Relaxed structures from a DFT study of Sb on Si's site at the 30° Shockley partial in Si (Fd-3m)

They can include metastable forms and reference structures, such as a clean host or a free molecule. Learned potentials proposed many of the starting structures, and made any amorphous part.

The defect in the dipole's cell (SbSi575, charge +1), relaxed in r2SCAN:
576
Lattice="20.5541 -18.8822 0.9265 19.5229 18.8822 -0.7957 0 0 15.3992" pbc="T T T"
Si 11.993 9.029 -0.319
Si 27.559 9.842 -0.277
Si 16.498 5.888 -0.152
Si 25.378 6.673 -0.179
Si 25.36 9.023 -0.185
Si 14.233 9.807 -0.203
Si 14.261 12.174 -0.182
Si 21.005 2.738 -0.051
Si 16.547 3.532 -0.086
Si 23.208 3.531 -0.082
Si 23.167 5.883 -0.126
Si 18.723 6.667 -0.124
Si 18.706 9.023 -0.138
Si 20.929 9.806 -0.135
Si 20.94 12.163 -0.105
Si 16.503 12.95 -0.116
Si 23.158 12.95 -0.132
Si 23.194 15.306 -0.066
Si 16.563 15.308 -0.043
Si 18.804 16.104 -0.017
Si 12.379 -0.409 0.14
Si 18.91 -0.399 0.081
Si 14.55 0.39 0.067
Si 21.114 0.385 0.059
Si 12.422 -2.776 0.265
Si 25.756 -2.751 0.252
Si 28.089 -6.661 0.402
Si 10.288 -6.03 0.433
Si 10.284 -3.722 0.435
Si 30.331 -3.448 0.442
Si 30.324 -5.839 0.503
Si 8.046 -6.712 0.551
Si 5.877 -2.771 0.67
Si 32.606 -2.733 0.826
Si 5.952 -0.39 0.849
Si 3.788 0.41 0.941
Si 39.556 -0.41 1.067
Si 37.366 0.395 1.118
Si 4.066 2.764 1.163
Si 6.333 3.531 1.243
Si 32.841 -0.398 1.279
Si 6.377 5.895 1.319
Si 33.17 3.612 1.416
Si 30.999 2.78 1.5
Si 33.139 5.953 1.468
Si 8.626 6.648 1.518
Si 28.679 6.753 1.574
Si 28.681 9.088 1.619
Si 10.876 9.839 1.578
Si 9.185 -0.622 1.716
Si 10.949 2.695 1.68
Si 13.135 5.88 1.68
Si 26.495 5.902 1.741
Si 15.357 9.029 1.736
Si 24.251 9.802 1.749
Si 24.317 2.738 1.843
Si 13.172 3.517 1.761
Si 26.508 3.545 1.761
Si 19.839 5.88 1.81
Si 15.366 6.668 1.758
Si 22.055 6.665 1.799
Si 22.036 9.017 1.787
Si 17.589 9.808 1.783
Si 17.608 12.167 1.812
Si 24.253 12.151 1.775
Si 19.837 12.952 1.829
Si 28.826 -0.39 1.936
Si 24.47 0.384 1.935
Si 17.675 2.743 1.862
Si 19.891 3.526 1.867
Si 19.889 15.309 1.901
Si 22.114 16.106 1.883
Si 15.594 -0.399 2.041
Si 22.264 -0.405 1.976
Si 11.246 0.369 2.036
Si 17.799 0.391 2.003
Si 17.971 -16.119 2.094
Si 20.195 -15.32 2.079
Si 20.175 -3.537 2.112
Si 15.725 -2.752 2.127
Si 22.392 -2.758 2.117
Si 20.242 -12.963 2.15
Si 15.83 -12.155 2.203
Si 22.472 -12.179 2.167
Si 15.825 -9.805 2.227
Si 22.487 -9.82 2.196
Si 18.042 -9.025 2.191
Si 24.72 -9.042 2.244
Si 18.016 -6.672 2.179
Si 24.707 -6.681 2.222
Si 13.573 -5.901 2.241
Si 20.233 -5.891 2.169
Si 13.527 -3.548 2.191
Si 26.899 -3.533 2.219
Si 11.39 -9.056 2.344
Si 26.939 -5.895 2.3
Si 9.169 -2.881 2.327
Si 29.126 -2.716 2.301
Si 30.903 0.572 2.26
Si 29.201 -9.852 2.402
Si 11.376 -6.718 2.369
Si 31.452 -6.661 2.462
Si 6.941 -5.951 2.499
Si 6.961 -3.614 2.546
Si 33.703 -5.913 2.661
Si 33.751 -3.55 2.736
Si 7.256 0.367 2.697
Si 36.018 -2.779 2.816
Si 2.718 -0.407 2.859
Si 0.528 0.398 2.912
Si 36.3 -0.425 3.038
Si 34.134 0.37 3.131
Si 7.478 2.707 3.151
Si 34.211 2.75 3.308
Si 32.071 6.755 3.423
Si 9.747 3.434 3.536
Sb 29.783 3.739 3.533
Si 9.752 5.825 3.477
Si 29.792 6.247 3.544
Si 11.993 9.03 3.532
Si 11.987 6.649 3.578
Si 27.577 9.819 3.584
Si 14.315 2.737 3.728
Si 27.468 2.691 3.725
Si 16.492 5.884 3.7
Si 23.174 5.882 3.723
Si 18.718 6.665 3.727
Si 25.382 6.681 3.671
Si 18.705 9.022 3.711
Si 25.365 9.031 3.664
Si 14.231 9.811 3.65
Si 20.929 9.807 3.715
Si 14.255 12.18 3.676
Si 20.945 12.164 3.742
Si 16.497 12.951 3.741
Si 23.167 12.951 3.716
Si 27.679 0.345 3.842
Si 21.017 2.74 3.801
Si 16.54 3.526 3.767
Si 23.223 3.529 3.776
Si 16.551 15.31 3.818
Si 23.216 15.309 3.779
Si 18.79 16.104 3.84
Si 18.953 -0.395 3.919
Si 25.498 -0.422 3.913
Si 14.437 0.388 3.949
Si 21.157 0.388 3.899
Si 21.28 -16.117 3.996
Si 16.893 -15.316 4.045
Si 23.521 -15.322 4.021
Si 19.057 -2.748 4.027
Si 12.225 -0.426 4.047
Si 16.92 -12.96 4.11
Si 23.577 -12.963 4.095
Si 19.14 -12.173 4.084
Si 19.145 -9.816 4.114
Si 21.369 -9.036 4.118
Si 21.347 -6.681 4.103
Si 16.908 -5.885 4.105
Si 23.572 -5.906 4.132
Si 23.515 -3.552 4.066
Si 16.849 -3.534 4.052
Si 12.415 -2.772 4.123
Si 25.735 -2.765 4.107
Si 25.819 -12.188 4.161
Si 12.524 -9.799 4.244
Si 25.844 -9.821 4.183
Si 14.73 -9.011 4.163
Si 14.699 -6.666 4.155
Si 28.084 -9.042 4.299
Si 28.092 -6.663 4.252
Si 10.245 -5.91 4.292
Si 30.332 -5.847 4.349
Si 10.225 -3.55 4.299
Si 30.346 -3.459 4.289
Si 8.044 -6.717 4.407
Si 5.918 -2.79 4.513
Si 6.133 -0.428 4.636
Si 32.635 -2.751 4.658
Si 3.925 0.392 4.744
Si 30.945 0.57 4.725
Si 33.005 -0.426 5.031
Si 39.497 -0.41 4.958
Si 37.304 0.393 5.023
Si 4.085 2.756 5.002
Si 6.347 3.52 5.077
Si 6.386 5.888 5.16
Si 33.176 3.616 5.264
Si 33.143 5.955 5.334
Si 8.631 6.646 5.363
Si 10.875 9.841 5.429
Si 10.921 2.682 5.545
Si 31.024 2.777 5.51
Si 13.126 5.87 5.533
Si 28.678 6.759 5.542
Si 28.682 9.092 5.517
Si 13.157 3.502 5.616
Si 26.489 5.906 5.592
Si 15.36 6.66 5.609
Si 22.057 6.664 5.648
Si 15.356 9.023 5.585
Si 22.035 9.017 5.636
Si 17.589 9.804 5.633
Si 24.249 9.8 5.601
Si 24.249 12.148 5.63
Si 28.981 -0.374 5.7
Si 17.679 2.745 5.709
Si 24.312 2.738 5.721
Si 19.894 3.527 5.716
Si 26.501 3.553 5.676
Si 19.841 5.881 5.658
Si 17.612 12.163 5.659
Si 19.842 12.951 5.676
Si 19.897 15.308 5.743
Si 22.124 16.107 5.723
Si 15.63 -0.399 5.846
Si 17.826 0.393 5.824
Si 24.435 0.384 5.838
Si 20.189 -15.319 5.935
Si 22.239 -0.407 5.857
Si 17.962 -16.12 5.956
Si 20.238 -12.962 6.003
Si 15.833 -12.153 6.05
Si 22.468 -12.174 6.02
Si 22.487 -9.815 6.047
Si 18.042 -9.025 6.044
Si 18.014 -6.672 6.034
Si 20.231 -5.893 6.023
Si 13.534 -3.551 6.041
Si 20.171 -3.539 5.966
Si 15.731 -2.752 5.97
Si 22.387 -2.759 5.972
Si 11.089 0.35 5.987
Si 15.826 -9.803 6.081
Si 24.721 -9.036 6.096
Si 24.713 -6.674 6.072
Si 13.578 -5.903 6.086
Si 26.948 -5.885 6.147
Si 26.913 -3.518 6.066
Si 29.153 -2.705 6.137
Si 11.391 -9.057 6.178
Si 11.38 -6.721 6.173
Si 29.202 -9.853 6.251
Si 31.447 -6.659 6.318
Si 9.143 -2.871 6.306
Si 6.934 -5.955 6.355
Si 6.943 -3.618 6.425
Si 33.693 -5.904 6.521
Si 33.736 -3.537 6.606
Si 35.997 -2.769 6.677
Si 2.781 -0.406 6.656
Si 0.589 0.398 6.722
Si 7.091 0.396 6.651
Si 36.161 -0.406 6.935
Si 9.141 -0.619 6.961
Si 33.954 0.415 7.046
Si 7.449 2.725 7.021
Si 34.185 2.778 7.179
Si 9.745 5.831 7.331
Si 32.036 6.725 7.279
Si 9.732 3.443 7.392
Si 29.841 3.548 7.417
Si 29.84 5.911 7.391
Si 11.983 6.65 7.428
Si 11.993 9.029 7.381
Si 27.559 9.842 7.446
Si 16.498 5.888 7.549
Si 25.377 6.674 7.529
Si 25.359 9.024 7.516
Si 14.233 9.808 7.497
Si 14.261 12.175 7.52
Si 27.844 0.408 7.639
Si 14.328 2.737 7.574
Si 27.654 2.753 7.566
Si 16.548 3.532 7.615
Si 23.209 3.53 7.639
Si 23.167 5.883 7.575
Si 18.723 6.667 7.577
Si 18.706 9.023 7.562
Si 20.929 9.806 7.566
Si 20.94 12.163 7.595
Si 23.158 12.95 7.569
Si 16.502 12.951 7.584
Si 23.194 15.306 7.634
Si 25.63 -0.403 7.734
Si 21.005 2.738 7.657
Si 16.562 15.31 7.658
Si 18.804 16.105 7.683
Si 21.294 -16.117 7.839
Si 12.379 -0.409 7.84
Si 18.91 -0.399 7.782
Si 14.55 0.391 7.767
Si 21.114 0.384 7.763
Si 16.882 -15.317 7.905
Si 23.533 -15.323 7.861
Si 23.583 -12.964 7.939
Si 19.136 -12.173 7.937
Si 16.839 -3.536 7.905
Si 23.529 -3.539 7.914
Si 19.047 -2.752 7.88
Si 16.914 -12.959 7.965
Si 25.825 -12.193 8.005
Si 19.148 -9.816 7.965
Si 25.846 -9.825 8.03
Si 14.711 -9.029 8.016
Si 21.372 -9.033 7.969
Si 14.684 -6.679 8.009
Si 21.354 -6.676 7.953
Si 16.894 -5.89 7.957
Si 23.581 -5.896 7.981
Si 12.422 -2.776 7.966
Si 25.755 -2.752 7.954
Si 12.497 -9.811 8.097
Si 28.084 -9.042 8.148
Si 28.088 -6.662 8.103
Si 10.288 -6.03 8.136
Si 10.284 -3.722 8.136
Si 30.331 -3.448 8.147
Si 30.324 -5.839 8.204
Si 8.046 -6.712 8.259
Si 5.877 -2.771 8.371
Si 32.601 -2.72 8.528
Si 5.953 -0.391 8.548
Si 3.788 0.41 8.64
Si 39.557 -0.41 8.767
Si 37.367 0.396 8.82
Si 4.067 2.764 8.862
Si 6.335 3.531 8.942
Si 32.824 -0.379 8.983
Si 6.378 5.895 9.018
Si 33.122 3.61 9.134
Si 33.141 5.948 9.182
Si 8.627 6.649 9.217
Si 28.697 6.722 9.31
Si 28.689 9.061 9.331
Si 10.876 9.84 9.278
Si 9.185 -0.622 9.416
Si 10.948 2.695 9.379
Si 30.915 2.871 9.369
Si 13.135 5.88 9.38
Si 26.504 5.896 9.437
Si 15.357 9.029 9.436
Si 13.171 3.517 9.461
Si 26.542 3.543 9.493
Si 19.84 5.88 9.511
Si 15.366 6.668 9.458
Si 22.057 6.665 9.502
Si 22.036 9.017 9.488
Si 17.589 9.809 9.483
Si 24.251 9.801 9.452
Si 24.253 12.15 9.476
Si 17.608 12.168 9.512
Si 19.837 12.952 9.528
Si 28.831 -0.383 9.647
Si 24.475 0.388 9.64
Si 17.673 2.743 9.563
Si 24.345 2.741 9.554
Si 19.889 3.526 9.571
Si 19.889 15.309 9.6
Si 22.114 16.106 9.583
Si 15.594 -0.399 9.741
Si 22.269 -0.403 9.677
Si 11.245 0.369 9.736
Si 17.799 0.391 9.704
Si 17.978 -16.118 9.8
Si 20.2 -15.319 9.78
Si 20.177 -3.536 9.813
Si 15.725 -2.753 9.828
Si 22.394 -2.755 9.818
Si 20.244 -12.962 9.85
Si 15.828 -12.155 9.905
Si 22.473 -12.178 9.867
Si 15.825 -9.806 9.929
Si 22.488 -9.819 9.896
Si 18.041 -9.025 9.892
Si 24.72 -9.041 9.944
Si 18.016 -6.672 9.879
Si 24.708 -6.679 9.922
Si 13.572 -5.903 9.942
Si 20.233 -5.89 9.869
Si 13.527 -3.55 9.892
Si 26.901 -3.53 9.92
Si 11.388 -9.06 10.049
Si 26.94 -5.892 10
Si 9.169 -2.881 10.028
Si 29.126 -2.709 10.001
Si 30.892 0.608 9.962
Si 29.201 -9.851 10.102
Si 11.376 -6.722 10.071
Si 31.452 -6.66 10.162
Si 6.94 -5.949 10.203
Si 6.96 -3.612 10.247
Si 33.701 -5.907 10.361
Si 33.747 -3.542 10.436
Si 7.256 0.368 10.397
Si 36.015 -2.775 10.516
Si 2.719 -0.407 10.559
Si 0.529 0.398 10.611
Si 36.294 -0.421 10.737
Si 34.13 0.381 10.83
Si 7.478 2.708 10.851
Si 34.208 2.763 11.007
Si 32.03 6.72 11.123
Si 9.747 3.434 11.236
Si 29.787 3.723 11.24
Si 9.753 5.826 11.177
Si 29.79 6.03 11.243
Si 11.993 9.03 11.232
Si 11.987 6.649 11.277
Si 14.231 9.812 11.349
Si 27.581 9.813 11.284
Si 14.313 2.737 11.427
Si 27.652 2.766 11.416
Si 16.492 5.883 11.399
Si 23.181 5.881 11.422
Si 18.718 6.666 11.427
Si 25.391 6.674 11.371
Si 18.705 9.023 11.41
Si 25.368 9.024 11.364
Si 20.929 9.807 11.415
Si 14.255 12.181 11.373
Si 20.945 12.164 11.442
Si 16.497 12.952 11.439
Si 23.166 12.951 11.416
Si 27.694 0.398 11.54
Si 21.022 2.74 11.501
Si 16.538 3.526 11.466
Si 23.23 3.527 11.476
Si 16.551 15.312 11.516
Si 23.215 15.309 11.479
Si 18.79 16.104 11.539
Si 18.954 -0.397 11.619
Si 25.522 -0.402 11.613
Si 14.437 0.387 11.648
Si 21.158 0.388 11.599
Si 21.285 -16.117 11.695
Si 16.891 -15.314 11.744
Si 23.524 -15.321 11.721
Si 19.056 -2.75 11.727
Si 12.224 -0.427 11.746
Si 16.923 -12.958 11.81
Si 23.578 -12.962 11.795
Si 19.142 -12.171 11.784
Si 19.147 -9.814 11.813
Si 21.371 -9.033 11.818
Si 21.35 -6.677 11.803
Si 16.904 -5.891 11.805
Si 23.576 -5.899 11.831
Si 16.848 -3.539 11.752
Si 23.523 -3.543 11.766
Si 12.415 -2.773 11.822
Si 25.744 -2.749 11.806
Si 25.82 -12.187 11.861
Si 12.511 -9.83 11.943
Si 25.844 -9.82 11.882
Si 14.716 -9.026 11.863
Si 14.694 -6.677 11.855
Si 28.085 -9.04 11.999
Si 28.093 -6.661 11.951
Si 10.244 -5.912 11.992
Si 30.331 -5.843 12.049
Si 10.225 -3.551 11.999
Si 30.346 -3.455 11.988
Si 8.046 -6.722 12.106
Si 5.917 -2.787 12.213
Si 6.132 -0.427 12.336
Si 32.631 -2.737 12.357
Si 3.925 0.393 12.444
Si 30.937 0.605 12.416
Si 32.99 -0.407 12.726
Si 39.497 -0.41 12.656
Si 37.305 0.394 12.721
Si 4.086 2.756 12.703
Si 6.348 3.521 12.777
Si 6.386 5.889 12.86
Si 33.14 3.615 12.95
Si 33.147 5.952 13.019
Si 30.94 2.861 13.051
Si 8.631 6.646 13.063
Si 10.875 9.841 13.129
Si 10.921 2.682 13.244
Si 13.126 5.87 13.233
Si 28.694 6.726 13.204
Si 28.689 9.064 13.204
Si 13.156 3.502 13.315
Si 26.536 3.547 13.337
Si 26.499 5.899 13.294
Si 15.36 6.66 13.308
Si 22.059 6.664 13.345
Si 15.356 9.023 13.284
Si 22.035 9.016 13.335
Si 17.589 9.804 13.332
Si 24.25 9.798 13.298
Si 24.249 12.147 13.328
Si 28.988 -0.363 13.389
Si 17.678 2.744 13.407
Si 24.339 2.742 13.409
Si 19.892 3.527 13.411
Si 19.842 5.881 13.357
Si 17.612 12.163 13.358
Si 19.841 12.951 13.375
Si 19.896 15.308 13.443
Si 22.123 16.107 13.423
Si 15.629 -0.4 13.545
Si 17.825 0.392 13.523
Si 24.44 0.388 13.533
Si 17.968 -16.119 13.649
Si 20.193 -15.318 13.632
Si 22.244 -0.404 13.555
Si 20.24 -12.961 13.702
Si 15.832 -12.152 13.748
Si 22.469 -12.173 13.72
Si 22.488 -9.814 13.746
Si 18.041 -9.024 13.743
Si 18.014 -6.672 13.732
Si 20.231 -5.891 13.722
Si 13.533 -3.554 13.74
Si 20.174 -3.537 13.665
Si 15.73 -2.753 13.669
Si 22.39 -2.756 13.671
Si 11.088 0.35 13.686
Si 15.826 -9.804 13.778
Si 24.722 -9.034 13.795
Si 24.715 -6.671 13.771
Si 13.577 -5.906 13.784
Si 26.95 -5.881 13.846
Si 26.917 -3.514 13.764
Si 29.154 -2.695 13.834
Si 11.389 -9.063 13.871
Si 11.38 -6.727 13.871
Si 29.202 -9.853 13.95
Si 31.447 -6.658 14.016
Si 9.143 -2.871 14.004
Si 6.933 -5.952 14.05
Si 6.942 -3.617 14.123
Si 33.693 -5.904 14.218
Si 33.736 -3.537 14.298
Si 35.998 -2.77 14.375
Si 2.78 -0.406 14.356
Si 0.588 0.398 14.421
Si 7.09 0.396 14.351
Si 36.161 -0.406 14.632
Si 9.141 -0.619 14.66
Si 33.954 0.415 14.738
Si 7.449 2.725 14.721
Si 34.188 2.777 14.846
Si 29.838 3.548 15.035
Si 9.745 5.831 15.03
Si 32.036 6.724 14.963
Si 9.732 3.443 15.092
Si 29.84 5.912 15.08
Si 11.983 6.65 15.128
Si 27.846 0.41 15.327
Si 14.328 2.737 15.273
Si 27.654 2.754 15.253
Si 25.631 -0.402 15.43
Si 21.294 -16.117 15.539
Si 16.884 -15.317 15.591
Si 23.533 -15.323 15.562
Si 23.583 -12.964 15.639
Si 19.137 -12.172 15.635
Si 16.839 -3.536 15.604
Si 23.529 -3.539 15.613
Si 19.047 -2.752 15.578
Si 16.915 -12.959 15.659
Si 25.825 -12.193 15.705
Si 19.148 -9.815 15.663
Si 25.846 -9.824 15.729
Si 14.711 -9.029 15.713
Si 21.372 -9.032 15.668
Si 14.683 -6.68 15.707
Si 21.355 -6.675 15.652
Si 16.894 -5.89 15.656
Si 23.581 -5.896 15.68
Si 12.497 -9.812 15.791
Si 28.084 -9.042 15.847
